Relaxed point defects in CaV2O6 (C2/m)

Each is one defect in a periodic cell, named by the atoms that it adds and removes. Nearby atoms may have rearranged, and its site needn't be the most stable one. Unless it was free, the lattice is the bulk crystal's, which may come from another functional.

O in place of one V atom (Ca8O49V15, charge +3, atomic moments summing to 1.7 μB), loosely relaxed in r2SCAN:
72
Lattice="-7.3457 1.7897 6.5926 -6.6903 -3.5795 -6.6382 4.6787 -8.9487 0.0152" pbc="T T T"
O -5.304 -5.469 -5.853
O -7.867 -3.499 -4.752
O -2.987 -5.417 -4.485
O -3.126 -8.935 -4.403
V -4.663 -5.417 -4.311
V -4.84 -9.034 -4.19
O -4.994 -3.664 -3.914
O -5.02 -10.781 -3.74
O -4.977 -7.132 -3.715
O -1.105 -9.859 -3.406
O -6.436 -5.657 -3.221
O -6.384 -8.997 -2.908
O -1.759 -7.073 -2.783
V -6.646 -10.845 -2.419
V -2.32 -8.666 -2.431
V -6.777 -7.288 -2.393
V -2.102 -5.213 -2.403
O -3.657 -1.874 -2.162
O -3.738 -5.164 -2.072
O -3.903 -8.848 -2.016
O -8.388 -7.216 -2.011
O -8.095 -3.615 -1.999
O -6.807 -3.687 -1.903
O -1.44 -9.07 -1.039
O -5.979 -7.093 -0.925
O -10.476 -5.364 -0.926
O -1.382 -5.34 -0.877
O -10.569 -1.929 -0.932
O -1.289 -1.714 -0.878
O -6.375 -3.737 -0.64
Ca -0.143 -7.204 -0.122
Ca -4.755 -1.812 -0.104
Ca -4.831 -8.977 -0.018
Ca -4.563 -5.461 0.017
Ca -0.069 -3.586 -0.035
Ca -13.907 -1.806 -0.024
Ca -9.409 -7.214 0.083
Ca -9.228 -3.645 0.131
O -7.798 -8.967 0.77
O 1.098 -8.967 0.796
O -3.466 -3.557 0.844
O -3.425 -7.27 0.887
O 1.219 -5.412 0.91
O -8.072 -1.709 0.891
O -8.197 -5.544 1.193
O -1.048 -7.138 2.02
O -5.697 -5.25 1.973
O -5.691 -1.763 2.015
O -5.457 -9.207 2.078
O -1.097 -3.671 2.058
V -7.099 -9.259 2.286
V -2.775 -0.038 2.254
V -2.673 -7.17 2.394
V -2.757 -3.577 2.368
V -7.31 -1.68 2.389
V -7.246 -5.167 2.555
O -7.364 -7.319 2.888
O -3.048 -5.384 2.857
O -7.629 -3.502 2.855
O -2.944 -1.796 2.856
O -7.586 0.028 2.98
O -4.412 -7.162 3.654
O -4.324 -3.594 3.712
O -4.335 -0.043 3.683
O -8.96 -1.758 3.764
V -4.613 -5.38 4.166
V -4.579 -1.806 4.229
V -9.316 0.049 4.187
O -6.338 -5.406 4.422
O -1.595 -7.167 4.545
O -6.21 -1.829 4.589
O -3.942 -5.421 5.693
